Relaxed crystal structures

CsYCoSe3 (Cmcm), relaxed in r2SCAN+rVV10:
{"group": "Cmcm", "cell": {"a": 4.098, "b": 15.793, "c": 10.844}, "sites": [["Cs", "4c", 0, 0.26, 0.25], ["Y", "4a", 0, 0, 0], ["Co", "4c", 0, 0.5358, 0.25], ["Se", "4c", 0, 0.947, 0.25], ["Se", "8f", 0, 0.3819, 0.5633]]}

CsCaFeTe3 (Cmcm), relaxed in r2SCAN+rVV10:
{"group": "Cmcm", "cell": {"a": 4.396, "b": 16.741, "c": 11.905}, "sites": [["Cs", "4c", 0, 0.2646, 0.25], ["Ca", "4a", 0, 0, 0], ["Fe", "4c", 0, 0.5443, 0.25], ["Te", "4c", 0, 0.9526, 0.25], ["Te", "8f", 0, 0.3734, 0.5696]]}

CsFeZrTe3 (Cmcm), relaxed in r2SCAN+rVV10:
{"group": "Cmcm", "cell": {"a": 4.076, "b": 17.387, "c": 10.83}, "sites": [["Cs", "4c", 0, 0.2541, 0.25], ["Zr", "4a", 0, 0, 0], ["Fe", "4c", 0, 0.5307, 0.25], ["Te", "4c", 0, 0.9351, 0.25], ["Te", "8f", 0, 0.383, 0.5549]]}

CsCoCrSe3 (Cmcm), relaxed in r2SCAN+rVV10:
{"group": "Cmcm", "cell": {"a": 3.808, "b": 15.802, "c": 10.058}, "sites": [["Cs", "4c", 0, 0.2545, 0.25], ["Cr", "4a", 0, 0, 0], ["Co", "4c", 0, 0.5363, 0.25], ["Se", "4c", 0, 0.9467, 0.25], ["Se", "8f", 0, 0.3926, 0.5439]]}

CsFeCrTe3 (Cmcm), relaxed in r2SCAN+rVV10:
{"group": "Cmcm", "cell": {"a": 4.119, "b": 16.924, "c": 10.789}, "sites": [["Cs", "4c", 0, 0.2491, 0.25], ["Cr", "4a", 0, 0, 0], ["Fe", "4c", 0, 0.5314, 0.25], ["Te", "4c", 0, 0.9375, 0.25], ["Te", "8f", 0, 0.3905, 0.5459]]}

CsMgFeTe3 (Cmcm), relaxed in HSE06:
{"group": "Cmcm", "cell": {"a": 4.297, "b": 17.288, "c": 11.452}, "sites": [["Cs", "4c", 0, 0.2538, 0.25], ["Mg", "4a", 0, 0, 0], ["Fe", "4c", 0, 0.5334, 0.25], ["Te", "4c", 0, 0.9431, 0.25], ["Te", "8f", 0, 0.3877, 0.5609]]}
